Relaxed crystal structures

Tl3BO3 (P63/m), relaxed in r2SCAN:
{"group": "P6_3/m", "cell": {"a": 9.317, "c": 3.738}, "sites": [["Tl", "6h", 0.3564, 0.2982, 0.25], ["B", "2c", "1/3", "2/3", 0.25], ["O", "6h", 0.4287, 0.5908, 0.25]]}

ZnInO(BO3) (C2/m), relaxed in r2SCAN:
{"group": "C2/m", "cell": {"a": 9.217, "b": 3.208, "c": 11.211, "beta": 115.89}, "sites": [["In", "2a", 0, 0, 0], ["In", "2c", 0, 0, 0.5], ["Zn", "4i", 0.1775, 0, 0.3491], ["B", "4i", 0.8171, 0, 0.1841], ["O", "4i", 0.9649, 0, 0.1834], ["O", "4i", 0.6732, 0, 0.0695], ["O", "4i", 0.8004, 0, 0.302], ["O", "4i", 0.3794, 0, 0.5469]]}

NaZn2BO4 (Pmn21), relaxed in r2SCAN:
{"group": "Pmn2_1", "cell": {"a": 6.678, "b": 4.983, "c": 4.899}, "sites": [["Zn", "4b", 0.2474, 0.3088, 0.986], ["Na", "2a", 0.5, 0.8159, 0.9692], ["B", "2a", 0, 0.8028, -0.0065], ["O", "4b", 0.1838, 0.6831, 0.8782], ["O", "2a", 0, 0.1001, 0.9371], ["O", "2a", 0.5, 0.2448, 0.7952]]}

NaZn3BO5 (P1), relaxed in r2SCAN:
{"group": "P1", "cell": {"a": 5.546, "b": 5.172, "c": 4.481, "alpha": 64.28, "beta": 65.81, "gamma": 76.61}, "sites": [["B", "1a", 0, 0, 0], ["Na", "1a", 0.6005, 0.8163, 0.7863], ["Zn", "1a", 0.3997, 0.1866, 0.1898], ["Zn", "1a", 0.1789, 0.6032, 0.6057], ["Zn", "1a", 0.8221, 0.3891, 0.3881], ["O", "1a", 0.2122, 0.9196, 0.1506], ["O", "1a", 0.7602, 0.1219, 0.2191], ["O", "1a", 0.098, 0.2365, 0.6191], ["O", "1a", 0.9359, 0.7506, 0.9747], ["O", "1a", 0.4946, 0.4717, 0.7153]]}

LiZn3BO5 (P1), relaxed in r2SCAN:
{"group": "P1", "cell": {"a": 5.266, "b": 5.189, "c": 4.33, "alpha": 65.43, "beta": 65.84, "gamma": 79.57}, "sites": [["B", "1a", 0, 0, 0], ["Li", "1a", 0.602, 0.8188, 0.7807], ["Zn", "1a", 0.4055, 0.1838, 0.1953], ["Zn", "1a", 0.1848, 0.6151, 0.6026], ["Zn", "1a", 0.8105, 0.4028, 0.3905], ["O", "1a", 0.2416, 0.9119, 0.1164], ["O", "1a", 0.7623, 0.0958, 0.2663], ["O", "1a", 0.0949, 0.246, 0.6245], ["O", "1a", 0.9071, 0.7656, 0.9612], ["O", "1a", 0.5007, 0.5086, 0.744]]}

Zn4O(BO3)2 (P1), relaxed in r2SCAN:
{"group": "P1", "cell": {"a": 5.937, "b": 5.13, "c": 5.241, "alpha": 101.7, "beta": 103.71, "gamma": 98.6}, "sites": [["Zn", "1a", 0.25, 0.26, 0.26], ["Zn", "1a", 0.9254, 0.0857, 0.6216], ["Zn", "1a", 0.0978, 0.697, 0.9292], ["Zn", "1a", 0.6515, 0.9289, 0.0458], ["B", "1a", 0.7235, 0.4959, 0.3875], ["B", "1a", 0.2803, 0.8184, 0.5267], ["O", "1a", -0.0362, 0.0255, -0.0197], ["O", "1a", 0.5674, 0.276, 0.2004], ["O", "1a", 0.7295, 0.757, 0.3573], ["O", "1a", 0.8711, 0.4454, 0.6123], ["O", "1a", 0.2137, 0.6304, 0.2795], ["O", "1a", 0.2406, 0.0775, 0.5471], ["O", "1a", 0.3687, 0.736, 0.76]]}

KZn2O(BO3) (R3), relaxed in r2SCAN:
{"group": "R3", "cell": {"a": 4.919, "c": 16.288}, "sites": [["K", "3a", 0, 0, 0.187], ["Zn", "3a", 0, 0, 0.3961], ["Zn", "3a", 0, 0, 0.6231], ["B", "3a", 0, 0, 0.0012], ["O", "3a", 0, 0, 0.5087], ["O", "9b", 0.2726, -0.0131, 0.0025]]}
